Relaxed surfaces of NdMg5Ni (Cmcm)

Miller indices refer to the conventional cell with roughly a = 4.5 Å, b = 10.0 Å, c = 13.8 Å. A slab's termination, or an adsorbate's site, needn't be the most stable one. Unless it was free, the lattice is the bulk crystal's, which may come from another functional.

A (001) slab (20 Mg, 4 Nd and 4 Ni atoms), relaxed in r2SCAN:
28
Lattice="5.4598 0 0 1.6999 8.2448 0 0 0 29.1151" pbc="T T F"
Mg 6.895 8.166 7.932
Mg 2.485 1.238 8.83
Mg 6.261 5.251 8.857
Mg 5.312 2.499 9.629
Mg 3.544 6.542 9.582
Ni 5.1 4.802 11.128
Nd 6.174 7.801 11.093
Ni 1.511 0.724 11.241
Nd 2.556 3.652 11.184
Mg 5.374 2.463 12.639
Mg 3.521 6.58 12.598
Mg 2.643 1.186 13.547
Mg 6.197 5.337 13.51
Mg 1.724 8.227 14.533
Mg 3.555 4.141 14.582
Mg 0.937 2.937 15.568
Mg 4.543 7.03 15.605
Mg 3.666 1.659 16.476
Mg 1.758 5.787 16.518
Nd 1.024 0.47 17.931
Ni 2.069 3.399 17.874
Nd 4.566 4.566 18.022
Ni 5.64 7.565 17.987
Mg 3.728 1.623 19.486
Mg 1.736 5.825 19.533
Mg 1.095 2.885 20.285
Mg 4.478 7.116 20.258
Mg 3.845 4.201 21.183

A (001) slab with Cl added as an adsorbate (1 Cl, 20 Mg, 4 Nd and 4 Ni atoms), relaxed in r2SCAN with the first 19 atoms held:
29
Lattice="5.4598 0 0 1.6999 8.2448 0 0 0 29.1151" pbc="T T F"
Mg 6.895 8.166 6.682
Mg 2.485 1.238 7.58
Mg 6.261 5.251 7.607
Mg 3.544 6.542 8.332
Mg 5.312 2.499 8.379
Nd 6.174 7.801 9.843
Nd 2.556 3.652 9.934
Ni 5.1 4.802 9.878
Ni 1.511 0.724 9.991
Mg 3.521 6.58 11.348
Mg 5.374 2.463 11.389
Mg 2.643 1.186 12.297
Mg 6.197 5.337 12.26
Mg 3.555 4.141 13.332
Mg 1.724 8.227 13.283
Mg 0.937 2.937 14.318
Mg 4.543 7.03 14.355
Mg 3.666 1.659 15.226
Mg 1.758 5.787 15.268
Nd 1.013 0.487 16.66
Ni 5.609 7.565 16.708
Ni 2.024 3.36 16.789
Nd 4.54 4.524 16.82
Mg 3.713 1.595 18.186
Mg 1.719 5.86 18.199
Mg 4.442 7.073 18.965
Mg 0.987 2.845 19.165
Mg 3.739 4.204 19.944
Cl 2.042 3.313 21.348

A (001) slab with Cl added as an adsorbate (1 Cl, 20 Mg, 4 Nd and 4 Ni atoms), relaxed in r2SCAN with the first 19 atoms held:
29
Lattice="5.4598 0 0 1.6999 8.2448 0 0 0 29.1151" pbc="T T F"
Mg 6.895 8.166 6.682
Mg 2.485 1.238 7.58
Mg 6.261 5.251 7.607
Mg 3.544 6.542 8.332
Mg 5.312 2.499 8.379
Nd 6.174 7.801 9.843
Nd 2.556 3.652 9.934
Ni 5.1 4.802 9.878
Ni 1.511 0.724 9.991
Mg 3.521 6.58 11.348
Mg 5.374 2.463 11.389
Mg 2.643 1.186 12.297
Mg 6.197 5.337 12.26
Mg 3.555 4.141 13.332
Mg 1.724 8.227 13.283
Mg 0.937 2.937 14.318
Mg 4.543 7.03 14.355
Mg 3.666 1.659 15.226
Mg 1.758 5.787 15.268
Nd 1.024 0.487 16.679
Ni 2.053 3.355 16.68
Nd 4.549 4.567 16.801
Ni 5.679 7.611 16.752
Mg 3.732 1.697 18.183
Mg 1.795 5.84 18.232
Mg 4.603 7.075 18.98
Mg 1.066 3.047 19.057
Mg 3.846 4.321 19.953
Cl 2.031 0.887 20.08

A (001) slab with OH added as an adsorbate (1 H, 20 Mg, 4 Nd, 4 Ni and 1 O atoms), relaxed in r2SCAN with the first 19 atoms held:
30
Lattice="5.4598 0 0 1.6999 8.2448 0 0 0 29.1151" pbc="T T F"
Mg 6.895 8.166 6.682
Mg 2.485 1.238 7.58
Mg 6.261 5.251 7.607
Mg 3.544 6.542 8.332
Mg 5.312 2.499 8.379
Nd 6.174 7.801 9.843
Nd 2.556 3.652 9.934
Ni 5.1 4.802 9.878
Ni 1.511 0.724 9.991
Mg 3.521 6.58 11.348
Mg 5.374 2.463 11.389
Mg 2.643 1.186 12.297
Mg 6.197 5.337 12.26
Mg 3.555 4.141 13.332
Mg 1.724 8.227 13.283
Mg 0.937 2.937 14.318
Mg 4.543 7.03 14.355
Mg 3.666 1.659 15.226
Mg 1.758 5.787 15.268
Nd 1.012 0.499 16.67
Ni 5.604 7.562 16.709
Ni 2.02 3.364 16.817
Nd 4.543 4.512 16.807
Mg 3.715 1.575 18.19
Mg 1.714 5.884 18.177
Mg 4.434 7.051 18.969
Mg 0.976 2.876 19.221
Mg 3.629 4.172 19.903
O 2.093 3.388 20.778
H 1.767 3.477 21.674

A (001) slab with OH added as an adsorbate (1 H, 20 Mg, 4 Nd, 4 Ni and 1 O atoms), relaxed in r2SCAN with the first 19 atoms held:
30
Lattice="5.4598 0 0 1.6999 8.2448 0 0 0 29.1151" pbc="T T F"
Mg 6.895 8.166 6.682
Mg 2.485 1.238 7.58
Mg 6.261 5.251 7.607
Mg 3.544 6.542 8.332
Mg 5.312 2.499 8.379
Nd 6.174 7.801 9.843
Nd 2.556 3.652 9.934
Ni 5.1 4.802 9.878
Ni 1.511 0.724 9.991
Mg 3.521 6.58 11.348
Mg 5.374 2.463 11.389
Mg 2.643 1.186 12.297
Mg 6.197 5.337 12.26
Mg 3.555 4.141 13.332
Mg 1.724 8.227 13.283
Mg 0.937 2.937 14.318
Mg 4.543 7.03 14.355
Mg 3.666 1.659 15.226
Mg 1.758 5.787 15.268
Nd 0.981 0.477 16.649
Ni 2.084 3.384 16.694
Nd 4.589 4.518 16.756
Ni 5.583 7.575 16.751
Mg 1.753 5.859 18.204
Mg 3.663 1.611 18.332
Mg 1.044 2.904 19.035
Mg 4.456 7.007 18.973
Mg 3.8 4.163 19.879
O 2.66 2.569 20.213
H 2.614 1.999 20.987
